Relaxed point defects in Cs2Al2Si3O10 (Fdd2)

Each is one defect in a periodic cell, named by the atoms that it adds and removes. Nearby atoms may have rearranged, and its site needn't be the most stable one. Unless it was free, the lattice is the bulk crystal's, which may come from another functional.

One Al vacancy (Al11Cs12O60Si18, net moment 1 μB), relaxed in r2SCAN:
101
Lattice="-8.9614 9.4976 0 0 -18.9951 0 17.9229 -9.4976 9.8461" pbc="T T T"
Si -2.759 -13.36 0.003
Al -0.777 -11.117 0.015
O -1.13 0.685 0.012
Si -6.091 3.942 0.017
Cs -8.235 -5.932 0.15
O -2.603 -14.846 0.612
O -6.18 5.457 0.573
Si -4.535 -4.796 0.822
O -3.648 -12.376 0.926
O -5.126 2.964 0.887
O -5.901 -10.748 1.439
O 0.781 -8.424 1.524
Si 1.486 -0.888 1.486
O -0.924 -10.5 1.65
Cs -3.567 -8.443 1.565
Cs -5.323 -1.173 1.638
Si -1.477 0.638 1.602
Al -5.271 6.568 1.56
O 1.232 -18.221 1.739
Al -3.562 3.145 1.652
O -5.537 -5.664 1.781
O -3.472 -3.965 1.756
O -2.684 1.644 1.901
O -1.85 -0.826 2.148
O -0.046 1.119 2.386
Si -0.019 -9.45 2.467
O 0.78 -1.768 2.594
O -1.279 -3.452 3.132
O 1.136 -15.259 3.207
Cs -0.921 -13.123 3.249
Cs 0.741 -5.815 3.215
O 5.195 -5.694 3.248
O 3.663 -3.487 3.216
Al -0.834 -1.765 3.243
Si 2.717 -14.951 3.272
Si -2.789 -4.015 3.258
O 1.07 -10.266 3.379
O -1.015 -8.576 3.436
O 2.81 -13.378 3.668
O 6.227 -15.042 3.767
Si 4.37 -4.621 4.114
O 3.536 -15.867 4.318
O 5.381 -12.531 4.262
O 5.711 -17.616 4.803
O 3.217 -10.831 4.826
Si 7.204 -18.239 4.906
Al 5.193 -15.939 4.854
Al 3.744 -12.502 4.852
O 8.144 -10.645 4.87
Si 1.712 -10.233 4.898
Cs 5.209 -8.336 4.93
Cs 3.53 -0.926 4.894
O 3.247 -5.427 4.994
O 5.408 -3.875 5.12
O 1.089 0.808 5.099
O 7.092 -19.812 5.263
O 1.807 -8.703 5.411
Si 8.965 -9.627 5.816
O 9.768 -20.65 5.856
O 8.058 -17.421 5.996
Cs 9.792 -6.019 6.327
Al 8.107 -20.72 6.366
O 7.642 -3.404 6.391
Al 9.718 -17.341 6.517
O 10.162 -15.647 6.496
O 5.301 -15.299 6.484
Si 11.642 -14.99 6.55
O 3.695 -13.146 6.477
Cs 8.125 -13.261 6.563
O 7.848 -8.741 6.642
Si 6.157 -4.016 6.575
O 9.835 -10.518 6.896
O 6.301 -5.562 7.023
O 11.544 -13.488 7.128
O 12.6 -15.933 7.434
Si 4.488 -14.227 7.37
O 5.31 -3.179 7.659
O 7.979 -1.087 7.977
Cs 12.629 -20.028 8.128
O 9.804 -18.068 8.117
O 14.698 -17.623 8.098
Al 14.204 -15.944 8.103
O 12.158 -10.901 8.139
Al 12.613 -12.595 8.186
Si 7.249 -8.703 8.176
Cs 14.154 -8.414 8.159
O 14.502 -22.921 8.339
Si 10.668 -10.284 8.302
O 12.394 -5.544 8.312
O 10.802 -8.711 8.656
O 7.18 -10.201 8.768
Si 8.878 -19.13 8.887
O 8.153 -7.734 9.094
O 9.878 -11.066 9.463
O 16.666 -22.281 9.718
O 14.211 -15.322 9.738
Cs 17.029 -13.352 9.685
Al 9.772 -7.79 9.741
O 12.533 -13.226 9.82
O 10.327 -6.141 9.818
O 9.815 -1.111 9.831
